Relaxed structures from a DFT study of Cl at the Σ9 (114)[1-10] symmetric tilt grain boundary in fcc Cu

They can include metastable forms and reference structures, such as a clean host or a free molecule. Learned potentials proposed many of the starting structures, and made any amorphous part.

A periodic cell (ClCu215), relaxed in r2SCAN with the first 32 atoms held:
216
Lattice="10.1135 0 0 5.0567 10.727 0 0 0 22.9923" pbc="T T T"
Cu 5.689 7.987 0.037
Cu 8.217 7.987 0.037
Cu 10.745 7.987 0.037
Cu 13.273 7.987 0.037
Cu 3.16 4.641 0.603
Cu 5.689 4.641 0.603
Cu 8.217 4.641 0.603
Cu 10.745 4.641 0.603
Cu 0.632 0.581 1.017
Cu 3.16 0.581 1.017
Cu 5.689 0.581 1.017
Cu 8.217 0.581 1.017
Cu 4.425 6.601 1.585
Cu 6.953 6.601 1.585
Cu 9.481 6.601 1.585
Cu 12.009 6.601 1.585
Cu 0.632 1.237 21.408
Cu 3.16 1.237 21.408
Cu 5.689 1.237 21.408
Cu 8.217 1.237 21.408
Cu 4.425 5.945 21.976
Cu 6.953 5.945 21.976
Cu 9.481 5.945 21.976
Cu 12.009 5.945 21.976
Cu 6.953 10.004 22.389
Cu 9.481 10.004 22.389
Cu 12.009 10.004 22.389
Cu 14.538 10.004 22.389
Cu 1.896 2.623 22.955
Cu 4.425 2.623 22.955
Cu 6.953 2.623 22.955
Cu 9.481 2.623 22.955
Cu 4.426 9.213 2.007
Cu 6.952 9.212 2.006
Cu 9.479 9.215 2.006
Cu 12.009 9.214 2.008
Cu 3.161 2.746 2.141
Cu 5.689 2.747 2.143
Cu 8.218 2.747 2.143
Cu 10.747 2.746 2.141
Cu 3.162 5.031 3.016
Cu 5.694 5.033 3.018
Cu 8.213 5.033 3.018
Cu 10.744 5.031 3.016
Cu 1.897 0.838 3.156
Cu 4.424 0.842 3.156
Cu 6.954 0.844 3.159
Cu 9.483 0.842 3.157
Cu 5.693 7.468 3.569
Cu 8.213 7.468 3.567
Cu 10.743 7.471 3.559
Cu 13.277 7.47 3.56
Cu 1.897 3.261 4.215
Cu 4.428 3.264 4.22
Cu 6.955 3.266 4.223
Cu 9.481 3.264 4.219
Cu 5.693 9.762 4.292
Cu 8.217 9.762 4.291
Cu 10.745 9.768 4.286
Cu 13.278 9.767 4.287
Cu 4.443 5.725 5.017
Cu 6.957 5.73 5.042
Cu 9.47 5.725 5.016
Cu 12.013 5.724 5.016
Cu 3.163 1.416 5.244
Cu 5.693 1.418 5.248
Cu 8.219 1.418 5.248
Cu 10.75 1.415 5.244
Cu 4.441 8.043 5.719
Cu 6.958 8.039 5.737
Cu 9.474 8.043 5.718
Cu 12.014 8.05 5.705
Cu 3.168 3.944 6.244
Cu 10.747 3.943 6.244
Cu 5.694 3.954 6.256
Cu 8.221 3.953 6.255
Cu 6.958 10.35 6.436
Cu 9.474 10.366 6.425
Cu 12.013 10.367 6.433
Cu 14.553 10.366 6.425
Cu 3.208 6.3 7.09
Cu 10.711 6.298 7.087
Cu 5.698 6.317 7.196
Cu 8.221 6.315 7.195
Cu 1.901 2.081 7.272
Cu 4.431 2.097 7.279
Cu 6.958 2.107 7.284
Cu 9.484 2.096 7.279
Cu 10.699 8.682 7.824
Cu 13.33 8.683 7.824
Cu 5.702 8.61 7.908
Cu 8.215 8.607 7.909
Cu 12.017 4.438 8.332
Cu 4.428 4.513 8.361
Cu 6.96 4.516 8.357
Cu 9.492 4.51 8.362
Cu 0.638 0.307 8.46
Cu 3.161 0.306 8.461
Cu 5.688 0.328 8.464
Cu 8.225 0.328 8.463
Cl 12.008 6.976 9.26
Cu 3.17 2.575 9.369
Cu 5.696 2.602 9.375
Cu 8.22 2.601 9.375
Cu 10.745 2.574 9.368
Cu 4.516 6.862 9.534
Cu 6.959 6.868 9.5
Cu 9.401 6.859 9.538
Cu 6.958 9.466 9.905
Cu 9.485 9.47 9.906
Cu 12.016 9.533 9.93
Cu 14.545 9.471 9.905
Cu 5.694 4.758 10.515
Cu 8.226 4.754 10.516
Cu 3.189 4.661 10.573
Cu 10.734 4.658 10.574
Cu 0.646 0.682 10.892
Cu 3.159 0.682 10.892
Cu 5.686 0.69 10.897
Cu 8.231 0.689 10.897
Cu 5.693 8.141 11.499
Cu 8.225 8.139 11.497
Cu 1.902 2.682 11.58
Cu 4.437 2.67 11.585
Cu 6.958 2.703 11.562
Cu 9.481 2.668 11.586
Cu 10.736 8.222 11.594
Cu 13.296 8.225 11.597
Cu 4.413 6.125 12.095
Cu 6.96 6.107 12.106
Cu 9.506 6.122 12.095
Cu 12.016 6.108 12.142
Cu 6.959 10.16 12.551
Cu 9.474 10.191 12.571
Cu 12.014 10.203 12.573
Cu 14.556 10.194 12.572
Cu 3.168 4.131 13.09
Cu 5.693 4.14 13.077
Cu 8.222 4.137 13.078
Cu 10.749 4.128 13.091
Cu 3.162 1.522 13.555
Cu 5.696 1.532 13.555
Cu 8.22 1.532 13.555
Cu 10.755 1.522 13.555
Cu 4.449 7.994 13.692
Cu 6.961 7.989 13.669
Cu 9.472 7.991 13.691
Cu 12.017 7.996 13.7
Cu 4.434 5.699 14.53
Cu 6.96 5.699 14.527
Cu 9.484 5.697 14.53
Cu 12.016 5.694 14.549
Cu 5.699 9.901 14.693
Cu 8.219 9.9 14.693
Cu 10.747 9.903 14.695
Cu 13.282 9.904 14.695
Cu 1.901 3.268 15.091
Cu 4.429 3.272 15.084
Cu 6.957 3.274 15.085
Cu 9.486 3.27 15.082
Cu 5.699 7.465 15.748
Cu 8.219 7.465 15.748
Cu 1.9 0.974 15.829
Cu 4.427 0.979 15.829
Cu 6.957 0.979 15.825
Cu 9.486 0.977 15.828
Cu 10.746 7.463 15.753
Cu 13.282 7.464 15.752
Cu 3.168 4.996 16.552
Cu 5.696 4.998 16.55
Cu 8.219 4.998 16.551
Cu 10.746 4.996 16.552
Cu 4.429 9.322 16.767
Cu 6.956 9.322 16.768
Cu 9.482 9.322 16.769
Cu 12.012 9.321 16.764
Cu 3.162 2.688 17.259
Cu 5.69 2.69 17.256
Cu 8.22 2.69 17.256
Cu 10.748 2.688 17.259
Cu 4.429 6.769 17.764
Cu 6.955 6.77 17.764
Cu 9.482 6.769 17.766
Cu 12.012 6.767 17.763
Cu 0.631 0.376 17.963
Cu 3.16 0.377 17.963
Cu 5.689 0.377 17.96
Cu 8.217 0.376 17.96
Cu 4.427 4.399 18.695
Cu 6.955 4.399 18.7
Cu 9.483 4.399 18.695
Cu 12.012 4.4 18.696
Cu 5.689 8.623 18.782
Cu 8.217 8.623 18.782
Cu 10.746 8.623 18.779
Cu 13.274 8.623 18.778
Cu 1.896 2.107 19.425
Cu 4.425 2.107 19.425
Cu 6.952 2.106 19.422
Cu 9.48 2.106 19.423
Cu 3.161 6.197 19.843
Cu 5.69 6.197 19.843
Cu 8.217 6.196 19.845
Cu 10.746 6.196 19.844
Cu 6.951 10.398 19.971
Cu 9.481 10.397 19.971
Cu 12.008 10.398 19.97
Cu 14.535 10.397 19.971
Cu 4.424 8.11 20.852
Cu 6.952 8.109 20.853
Cu 9.481 8.109 20.852
Cu 12.01 8.11 20.851
Cu 3.162 3.849 20.984
Cu 5.689 3.847 20.984
Cu 8.219 3.848 20.985
Cu 10.747 3.848 20.986

A periodic cell (ClCu215), relaxed in r2SCAN with the first 32 atoms held:
216
Lattice="10.1135 0 0 5.0567 10.727 0 0 0 22.9923" pbc="T T T"
Cu 5.689 7.987 0.037
Cu 8.217 7.987 0.037
Cu 10.745 7.987 0.037
Cu 13.273 7.987 0.037
Cu 3.16 4.641 0.603
Cu 5.689 4.641 0.603
Cu 8.217 4.641 0.603
Cu 10.745 4.641 0.603
Cu 0.632 0.581 1.017
Cu 3.16 0.581 1.017
Cu 5.689 0.581 1.017
Cu 8.217 0.581 1.017
Cu 4.425 6.601 1.585
Cu 6.953 6.601 1.585
Cu 9.481 6.601 1.585
Cu 12.009 6.601 1.585
Cu 0.632 1.237 21.408
Cu 3.16 1.237 21.408
Cu 5.689 1.237 21.408
Cu 8.217 1.237 21.408
Cu 4.425 5.945 21.976
Cu 6.953 5.945 21.976
Cu 9.481 5.945 21.976
Cu 12.009 5.945 21.976
Cu 6.953 10.004 22.389
Cu 9.481 10.004 22.389
Cu 12.009 10.004 22.389
Cu 14.538 10.004 22.389
Cu 1.896 2.623 22.955
Cu 4.425 2.623 22.955
Cu 6.953 2.623 22.955
Cu 9.481 2.623 22.955
Cu 4.424 9.212 2.009
Cu 6.951 9.213 2.01
Cu 9.479 9.21 2.008
Cu 12.009 9.209 2.008
Cu 3.159 2.745 2.143
Cu 5.69 2.746 2.141
Cu 8.221 2.745 2.143
Cu 10.747 2.745 2.143
Cu 3.16 5.033 3.022
Cu 5.692 5.033 3.021
Cu 8.223 5.032 3.023
Cu 10.748 5.032 3.024
Cu 1.896 0.833 3.155
Cu 4.424 0.835 3.153
Cu 6.955 0.835 3.153
Cu 9.483 0.833 3.155
Cu 5.689 7.467 3.567
Cu 8.217 7.466 3.57
Cu 10.745 7.463 3.573
Cu 13.273 7.468 3.567
Cu 1.897 3.259 4.22
Cu 4.425 3.261 4.214
Cu 6.957 3.26 4.214
Cu 9.484 3.26 4.22
Cu 5.691 9.759 4.303
Cu 8.22 9.761 4.299
Cu 10.748 9.759 4.286
Cu 13.276 9.761 4.298
Cu 4.426 5.73 5.03
Cu 6.959 5.73 5.03
Cu 9.486 5.731 5.038
Cu 12.014 5.731 5.039
Cu 3.165 1.409 5.24
Cu 5.693 1.411 5.235
Cu 8.221 1.408 5.239
Cu 10.749 1.407 5.24
Cu 4.428 8.04 5.729
Cu 6.958 8.04 5.73
Cu 9.489 8.045 5.733
Cu 12.013 8.045 5.731
Cu 3.166 3.95 6.239
Cu 10.751 3.949 6.24
Cu 5.694 3.95 6.231
Cu 8.222 3.95 6.24
Cu 6.965 10.352 6.441
Cu 9.496 10.359 6.433
Cu 12.005 10.358 6.432
Cu 14.536 10.352 6.441
Cu 3.168 6.328 7.175
Cu 5.696 6.326 7.159
Cu 8.223 6.329 7.177
Cu 10.753 6.332 7.178
Cu 1.907 2.089 7.267
Cu 4.437 2.097 7.262
Cu 6.955 2.097 7.262
Cu 9.485 2.089 7.268
Cu 5.699 8.608 7.889
Cu 8.242 8.625 7.881
Cu 10.755 8.629 7.908
Cu 13.267 8.623 7.88
Cu 4.442 4.532 8.317
Cu 6.952 4.532 8.318
Cu 9.483 4.536 8.323
Cu 12.024 4.537 8.323
Cu 0.64 0.298 8.436
Cu 3.177 0.32 8.46
Cu 5.696 0.326 8.47
Cu 8.213 0.318 8.459
Cu 3.183 2.629 9.332
Cu 5.696 2.619 9.344
Cu 8.208 2.628 9.332
Cu 10.753 2.667 9.299
Cu 4.435 6.855 9.46
Cu 6.963 6.857 9.461
Cu 9.492 6.89 9.464
Cu 12.019 6.889 9.464
Cu 6.998 9.393 9.852
Cu 14.511 9.39 9.85
Cu 9.495 9.478 9.915
Cu 12.013 9.477 9.914
Cu 3.173 4.808 10.454
Cu 5.698 4.79 10.471
Cu 8.222 4.806 10.455
Cu 10.754 4.815 10.46
Cu 3.258 0.73 10.886
Cu 5.697 0.731 10.905
Cu 8.136 0.727 10.887
Cl 0.637 0.789 11.017
Cu 5.697 8.048 11.44
Cu 1.948 2.843 11.512
Cu 4.439 2.77 11.53
Cu 6.955 2.768 11.531
Cu 9.446 2.841 11.513
Cu 8.227 8.075 11.463
Cu 10.754 8.068 11.457
Cu 13.281 8.074 11.464
Cu 4.429 6.055 12.118
Cu 6.967 6.056 12.117
Cu 9.489 6.06 12.117
Cu 12.02 6.059 12.117
Cu 7 10.11 12.516
Cu 9.502 10.128 12.518
Cu 12.003 10.126 12.518
Cu 14.505 10.107 12.516
Cu 3.174 4.112 13.123
Cu 5.697 4.118 13.108
Cu 8.22 4.113 13.123
Cu 10.754 4.112 13.121
Cu 3.174 1.524 13.525
Cu 5.697 1.517 13.519
Cu 8.222 1.523 13.523
Cu 4.441 7.973 13.641
Cu 6.954 7.975 13.64
Cu 9.493 7.971 13.647
Cu 12.017 7.97 13.648
Cu 10.755 1.579 13.707
Cu 4.432 5.695 14.542
Cu 6.961 5.695 14.54
Cu 9.489 5.699 14.545
Cu 12.017 5.698 14.545
Cu 5.697 9.907 14.651
Cu 8.224 9.898 14.657
Cu 10.752 9.888 14.665
Cu 13.282 9.897 14.657
Cu 1.918 3.273 15.118
Cu 4.441 3.264 15.104
Cu 6.953 3.263 15.104
Cu 9.476 3.273 15.117
Cu 5.695 7.47 15.727
Cu 8.222 7.476 15.726
Cu 10.752 7.474 15.733
Cu 13.283 7.475 15.727
Cu 1.914 0.963 15.836
Cu 4.436 0.967 15.817
Cu 6.952 0.967 15.817
Cu 9.473 0.964 15.835
Cu 3.168 4.997 16.559
Cu 5.694 4.999 16.56
Cu 8.221 4.997 16.559
Cu 10.751 4.998 16.558
Cu 9.482 9.327 16.75
Cu 12.018 9.327 16.749
Cu 4.431 9.321 16.751
Cu 6.954 9.322 16.751
Cu 3.168 2.683 17.266
Cu 5.693 2.685 17.265
Cu 8.217 2.684 17.266
Cu 10.749 2.686 17.268
Cu 4.427 6.776 17.751
Cu 6.957 6.776 17.751
Cu 9.483 6.776 17.75
Cu 12.014 6.776 17.75
Cu 0.633 0.373 17.962
Cu 3.163 0.371 17.962
Cu 5.69 0.374 17.962
Cu 8.217 0.371 17.962
Cu 4.427 4.401 18.7
Cu 6.954 4.401 18.7
Cu 9.482 4.402 18.7
Cu 12.012 4.402 18.7
Cu 5.69 8.625 18.773
Cu 8.218 8.627 18.774
Cu 10.746 8.63 18.768
Cu 13.275 8.627 18.774
Cu 1.897 2.107 19.427
Cu 4.425 2.106 19.426
Cu 6.954 2.107 19.426
Cu 9.481 2.107 19.427
Cu 3.161 6.201 19.839
Cu 5.69 6.202 19.836
Cu 8.217 6.202 19.838
Cu 10.746 6.203 19.836
Cu 6.952 10.397 19.971
Cu 9.481 10.398 19.971
Cu 12.01 10.398 19.972
Cu 14.539 10.397 19.97
Cu 4.425 8.11 20.85
Cu 9.483 8.111 20.848
Cu 12.009 8.11 20.848
Cu 6.952 8.111 20.85
Cu 5.689 3.848 20.985
Cu 3.161 3.851 20.986
Cu 8.218 3.851 20.987
Cu 10.746 3.85 20.985

A periodic cell (ClCu215), relaxed in r2SCAN with the first 32 atoms held:
216
Lattice="10.1135 0 0 5.0567 10.727 0 0 0 22.9923" pbc="T T T"
Cu 5.689 7.987 0.037
Cu 8.217 7.987 0.037
Cu 10.745 7.987 0.037
Cu 13.273 7.987 0.037
Cu 3.16 4.641 0.603
Cu 5.689 4.641 0.603
Cu 8.217 4.641 0.603
Cu 10.745 4.641 0.603
Cu 0.632 0.581 1.017
Cu 3.16 0.581 1.017
Cu 5.689 0.581 1.017
Cu 8.217 0.581 1.017
Cu 4.425 6.601 1.585
Cu 6.953 6.601 1.585
Cu 9.481 6.601 1.585
Cu 12.009 6.601 1.585
Cu 0.632 1.237 21.408
Cu 3.16 1.237 21.408
Cu 5.689 1.237 21.408
Cu 8.217 1.237 21.408
Cu 4.425 5.945 21.976
Cu 6.953 5.945 21.976
Cu 9.481 5.945 21.976
Cu 12.009 5.945 21.976
Cu 6.953 10.004 22.389
Cu 9.481 10.004 22.389
Cu 12.009 10.004 22.389
Cu 14.538 10.004 22.389
Cu 1.896 2.623 22.955
Cu 4.425 2.623 22.955
Cu 6.953 2.623 22.955
Cu 9.481 2.623 22.955
Cu 4.427 9.215 2.006
Cu 6.955 9.215 2.008
Cu 9.483 9.214 2.01
Cu 12.011 9.215 2.01
Cu 3.164 2.748 2.138
Cu 5.69 2.747 2.141
Cu 8.216 2.747 2.138
Cu 10.746 2.748 2.136
Cu 3.164 5.036 3.02
Cu 5.689 5.036 3.019
Cu 8.215 5.035 3.019
Cu 10.746 5.036 3.021
Cu 1.897 0.844 3.157
Cu 4.425 0.841 3.159
Cu 6.956 0.842 3.159
Cu 9.483 0.844 3.157
Cu 5.688 7.474 3.564
Cu 8.214 7.473 3.566
Cu 10.745 7.473 3.567
Cu 13.275 7.473 3.567
Cu 1.898 3.261 4.205
Cu 4.429 3.265 4.212
Cu 6.953 3.265 4.212
Cu 9.483 3.262 4.205
Cu 5.692 9.768 4.292
Cu 8.217 9.77 4.292
Cu 10.749 9.77 4.295
Cu 13.28 9.771 4.294
Cu 4.433 5.742 5.03
Cu 6.952 5.741 5.029
Cu 9.479 5.74 5.024
Cu 12.018 5.739 5.026
Cu 5.694 1.422 5.245
Cu 10.75 1.42 5.248
Cu 3.162 1.423 5.25
Cu 8.225 1.423 5.25
Cu 4.433 8.052 5.727
Cu 6.951 8.051 5.728
Cu 9.479 8.059 5.719
Cu 12.019 8.058 5.72
Cu 3.177 3.953 6.217
Cu 5.694 3.962 6.239
Cu 8.212 3.953 6.216
Cu 10.751 3.954 6.216
Cu 6.957 10.366 6.436
Cu 9.487 10.373 6.433
Cu 12.015 10.373 6.434
Cu 14.547 10.366 6.437
Cu 10.75 6.342 7.131
Cu 3.174 6.335 7.17
Cu 5.696 6.329 7.178
Cu 8.216 6.334 7.17
Cu 1.9 2.111 7.287
Cu 4.432 2.114 7.278
Cu 6.96 2.114 7.278
Cu 9.492 2.111 7.286
Cu 5.697 8.623 7.897
Cu 8.21 8.643 7.873
Cu 13.296 8.645 7.871
Cu 10.752 8.653 7.867
Cu 4.435 4.522 8.337
Cu 6.958 4.521 8.336
Cu 9.441 4.485 8.258
Cu 12.065 4.484 8.257
Cu 0.639 0.325 8.462
Cu 3.168 0.324 8.453
Cu 5.695 0.344 8.461
Cu 8.222 0.325 8.453
Cu 3.166 2.589 9.38
Cu 5.696 2.611 9.369
Cu 8.227 2.59 9.38
Cu 10.754 2.599 9.408
Cu 9.419 7.047 9.383
Cu 12.086 7.053 9.378
Cu 4.444 6.864 9.486
Cu 6.948 6.862 9.487
Cu 6.961 9.46 9.892
Cu 9.494 9.492 9.897
Cu 12.011 9.493 9.896
Cu 14.543 9.46 9.891
Cl 10.77 5.141 10.253
Cu 3.244 4.723 10.522
Cu 8.15 4.724 10.52
Cu 5.696 4.772 10.493
Cu 0.637 0.668 10.883
Cu 3.173 0.671 10.878
Cu 5.694 0.7 10.893
Cu 8.216 0.672 10.88
Cu 5.696 8.121 11.476
Cu 8.231 8.116 11.475
Cu 13.274 8.118 11.475
Cu 10.752 8.166 11.506
Cu 1.917 2.607 11.631
Cu 9.474 2.609 11.63
Cu 4.429 2.694 11.563
Cu 6.962 2.693 11.564
Cu 4.438 6.096 12.11
Cu 6.958 6.095 12.108
Cu 9.469 6.082 12.151
Cu 12.039 6.087 12.158
Cu 6.961 10.146 12.535
Cu 14.54 10.146 12.536
Cu 9.482 10.168 12.546
Cu 12.017 10.169 12.547
Cu 3.164 4.108 13.09
Cu 5.696 4.118 13.086
Cu 8.23 4.108 13.087
Cu 10.754 4.06 13.152
Cu 5.694 1.521 13.538
Cu 3.178 1.499 13.574
Cu 8.211 1.498 13.572
Cu 10.751 1.482 13.57
Cu 4.434 7.977 13.658
Cu 6.957 7.976 13.656
Cu 9.489 7.978 13.655
Cu 12.016 7.98 13.658
Cu 4.433 5.684 14.531
Cu 6.959 5.683 14.53
Cu 9.492 5.678 14.54
Cu 12.015 5.678 14.543
Cu 5.693 9.883 14.677
Cu 8.22 9.878 14.677
Cu 10.749 9.887 14.678
Cu 13.28 9.877 14.679
Cu 1.916 3.247 15.111
Cu 9.476 3.246 15.11
Cu 4.438 3.258 15.093
Cu 6.956 3.257 15.091
Cu 5.695 7.457 15.731
Cu 8.222 7.458 15.731
Cu 10.751 7.46 15.737
Cu 13.28 7.458 15.733
Cu 1.899 0.951 15.832
Cu 4.428 0.961 15.825
Cu 6.953 0.961 15.823
Cu 9.482 0.951 15.831
Cu 3.168 4.988 16.552
Cu 5.695 4.99 16.553
Cu 8.22 4.99 16.551
Cu 10.75 4.985 16.558
Cu 4.428 9.308 16.763
Cu 6.953 9.308 16.764
Cu 9.482 9.312 16.76
Cu 12.012 9.312 16.759
Cu 3.166 2.677 17.264
Cu 5.692 2.679 17.26
Cu 8.218 2.679 17.263
Cu 10.75 2.673 17.261
Cu 4.428 6.767 17.755
Cu 6.955 6.769 17.755
Cu 9.483 6.766 17.754
Cu 12.013 6.765 17.754
Cu 0.631 0.364 17.967
Cu 3.16 0.365 17.961
Cu 5.688 0.366 17.96
Cu 8.215 0.364 17.961
Cu 4.427 4.396 18.696
Cu 6.955 4.396 18.697
Cu 9.483 4.394 18.697
Cu 12.012 4.394 18.698
Cu 5.687 8.618 18.783
Cu 8.216 8.618 18.779
Cu 10.744 8.619 18.776
Cu 13.271 8.618 18.778
Cu 1.897 2.101 19.425
Cu 4.426 2.101 19.422
Cu 6.954 2.101 19.422
Cu 9.481 2.102 19.424
Cu 3.161 6.195 19.838
Cu 5.69 6.197 19.841
Cu 8.218 6.195 19.838
Cu 10.746 6.196 19.838
Cu 6.952 10.394 19.973
Cu 9.479 10.394 19.972
Cu 12.006 10.394 19.971
Cu 14.532 10.393 19.972
Cu 4.422 8.107 20.853
Cu 6.953 8.107 20.853
Cu 9.48 8.108 20.851
Cu 12.008 8.107 20.852
Cu 3.162 3.847 20.986
Cu 5.691 3.847 20.98
Cu 8.219 3.847 20.985
Cu 10.747 3.848 20.986

A periodic cell (ClCu215), relaxed in r2SCAN with the first 32 atoms held:
216
Lattice="10.1135 0 0 5.0567 10.727 0 0 0 22.9923" pbc="T T T"
Cu 5.689 7.987 0.037
Cu 8.217 7.987 0.037
Cu 10.745 7.987 0.037
Cu 13.273 7.987 0.037
Cu 3.16 4.641 0.603
Cu 5.689 4.641 0.603
Cu 8.217 4.641 0.603
Cu 10.745 4.641 0.603
Cu 0.632 0.581 1.017
Cu 3.16 0.581 1.017
Cu 5.689 0.581 1.017
Cu 8.217 0.581 1.017
Cu 4.425 6.601 1.585
Cu 6.953 6.601 1.585
Cu 9.481 6.601 1.585
Cu 12.009 6.601 1.585
Cu 0.632 1.237 21.408
Cu 3.16 1.237 21.408
Cu 5.689 1.237 21.408
Cu 8.217 1.237 21.408
Cu 4.425 5.945 21.976
Cu 6.953 5.945 21.976
Cu 9.481 5.945 21.976
Cu 12.009 5.945 21.976
Cu 6.953 10.004 22.389
Cu 9.481 10.004 22.389
Cu 12.009 10.004 22.389
Cu 14.538 10.004 22.389
Cu 1.896 2.623 22.955
Cu 4.425 2.623 22.955
Cu 6.953 2.623 22.955
Cu 9.481 2.623 22.955
Cu 4.426 9.215 2.01
Cu 6.952 9.215 2.008
Cu 9.482 9.217 2.008
Cu 12.009 9.216 2.01
Cu 3.164 2.748 2.141
Cu 5.691 2.749 2.144
Cu 8.218 2.748 2.143
Cu 10.747 2.746 2.14
Cu 3.167 5.033 3.02
Cu 5.69 5.035 3.018
Cu 8.214 5.033 3.019
Cu 10.747 5.036 3.017
Cu 1.897 0.84 3.156
Cu 4.427 0.844 3.158
Cu 6.954 0.844 3.159
Cu 9.484 0.84 3.157
Cu 8.205 7.471 3.549
Cu 5.69 7.47 3.574
Cu 10.747 7.47 3.566
Cu 13.289 7.472 3.55
Cu 1.897 3.271 4.214
Cu 4.429 3.268 4.225
Cu 6.954 3.267 4.224
Cu 9.487 3.269 4.214
Cu 5.693 9.765 4.301
Cu 8.214 9.77 4.291
Cu 10.749 9.768 4.308
Cu 13.283 9.77 4.293
Cu 4.437 5.73 5.037
Cu 6.95 5.728 5.035
Cu 9.47 5.729 5.023
Cu 12.03 5.73 5.022
Cu 3.153 1.431 5.239
Cu 8.232 1.43 5.239
Cu 10.751 1.417 5.247
Cu 5.692 1.42 5.253
Cu 4.436 8.043 5.738
Cu 6.954 8.041 5.737
Cu 9.453 8.056 5.673
Cu 12.049 8.056 5.676
Cu 10.751 3.943 6.242
Cu 3.167 3.949 6.254
Cu 8.221 3.946 6.253
Cu 5.695 3.953 6.261
Cu 6.955 10.36 6.443
Cu 9.466 10.387 6.419
Cu 12.033 10.386 6.42
Cu 14.545 10.363 6.443
Cu 10.756 6.262 7.074
Cu 3.188 6.315 7.177
Cu 5.696 6.321 7.194
Cu 8.203 6.31 7.175
Cu 1.897 2.095 7.281
Cu 4.424 2.098 7.281
Cu 6.962 2.097 7.282
Cu 9.49 2.095 7.281
Cu 5.694 8.616 7.92
Cu 8.147 8.634 7.893
Cu 13.353 8.636 7.893
Cl 10.735 8.233 8.338
Cu 4.429 4.524 8.356
Cu 6.963 4.523 8.356
Cu 9.491 4.517 8.352
Cu 12.015 4.518 8.353
Cu 0.635 0.315 8.477
Cu 3.163 0.317 8.473
Cu 5.692 0.345 8.468
Cu 8.222 0.319 8.473
Cu 3.161 2.6 9.363
Cu 5.692 2.62 9.369
Cu 8.224 2.6 9.363
Cu 10.749 2.588 9.367
Cu 4.449 6.873 9.494
Cu 6.944 6.87 9.494
Cu 9.401 6.718 9.677
Cu 12.109 6.723 9.671
Cu 6.954 9.472 9.927
Cu 14.547 9.472 9.927
Cu 9.447 9.542 10.005
Cu 12.055 9.542 10.002
Cu 3.181 4.725 10.53
Cu 8.213 4.723 10.531
Cu 10.754 4.713 10.537
Cu 5.696 4.771 10.505
Cu 0.637 0.699 10.906
Cu 3.152 0.72 10.909
Cu 5.694 0.728 10.908
Cu 8.236 0.721 10.91
Cu 5.694 8.104 11.492
Cu 8.217 8.106 11.512
Cu 13.286 8.11 11.515
Cu 1.9 2.707 11.568
Cu 4.428 2.725 11.56
Cu 6.958 2.727 11.559
Cu 9.488 2.708 11.569
Cu 10.752 8.13 11.565
Cu 4.433 6.084 12.118
Cu 6.958 6.082 12.118
Cu 9.492 6.077 12.137
Cu 12.013 6.079 12.136
Cu 6.954 10.145 12.542
Cu 14.547 10.147 12.543
Cu 9.485 10.155 12.544
Cu 12.016 10.157 12.544
Cu 3.163 4.118 13.104
Cu 5.694 4.124 13.098
Cu 8.224 4.117 13.104
Cu 10.751 4.108 13.11
Cu 3.168 1.51 13.537
Cu 5.695 1.521 13.533
Cu 8.221 1.51 13.535
Cu 10.751 1.507 13.544
Cu 4.436 7.978 13.674
Cu 6.954 7.977 13.673
Cu 9.476 7.979 13.691
Cu 12.026 7.98 13.691
Cu 4.429 5.689 14.54
Cu 6.96 5.689 14.54
Cu 9.488 5.684 14.548
Cu 12.015 5.685 14.548
Cu 5.694 9.889 14.682
Cu 8.219 9.893 14.677
Cu 10.749 9.894 14.677
Cu 13.28 9.893 14.677
Cu 1.903 3.254 15.097
Cu 4.429 3.259 15.092
Cu 6.957 3.258 15.091
Cu 9.483 3.254 15.096
Cu 5.694 7.46 15.747
Cu 10.75 7.46 15.748
Cu 13.282 7.458 15.75
Cu 1.899 0.963 15.823
Cu 4.428 0.966 15.819
Cu 6.956 0.966 15.819
Cu 9.485 0.963 15.822
Cu 8.218 7.457 15.75
Cu 3.166 4.988 16.558
Cu 5.692 4.99 16.555
Cu 8.219 4.988 16.559
Cu 10.75 4.986 16.56
Cu 4.427 9.316 16.76
Cu 6.956 9.316 16.761
Cu 9.483 9.318 16.759
Cu 12.012 9.318 16.759
Cu 3.163 2.679 17.261
Cu 5.69 2.681 17.258
Cu 8.218 2.679 17.261
Cu 10.747 2.678 17.261
Cu 4.428 6.766 17.764
Cu 6.954 6.765 17.764
Cu 9.484 6.764 17.761
Cu 12.012 6.765 17.761
Cu 0.633 0.367 17.962
Cu 3.162 0.369 17.96
Cu 5.69 0.369 17.958
Cu 8.217 0.369 17.959
Cu 4.426 4.394 18.699
Cu 6.954 4.394 18.699
Cu 9.482 4.393 18.7
Cu 12.011 4.393 18.7
Cu 5.688 8.622 18.777
Cu 8.218 8.62 18.778
Cu 10.745 8.621 18.776
Cu 13.273 8.62 18.777
Cu 1.896 2.101 19.424
Cu 4.424 2.102 19.424
Cu 6.952 2.102 19.423
Cu 9.481 2.1 19.423
Cu 3.16 6.194 19.842
Cu 5.689 6.194 19.844
Cu 8.217 6.194 19.843
Cu 10.745 6.195 19.842
Cu 6.954 10.395 19.971
Cu 9.481 10.396 19.97
Cu 12.009 10.395 19.97
Cu 14.536 10.395 19.972
Cu 4.423 8.108 20.85
Cu 6.95 8.107 20.85
Cu 9.48 8.109 20.851
Cu 12.008 8.109 20.85
Cu 3.16 3.846 20.985
Cu 5.689 3.846 20.986
Cu 8.218 3.846 20.988
Cu 10.746 3.846 20.984
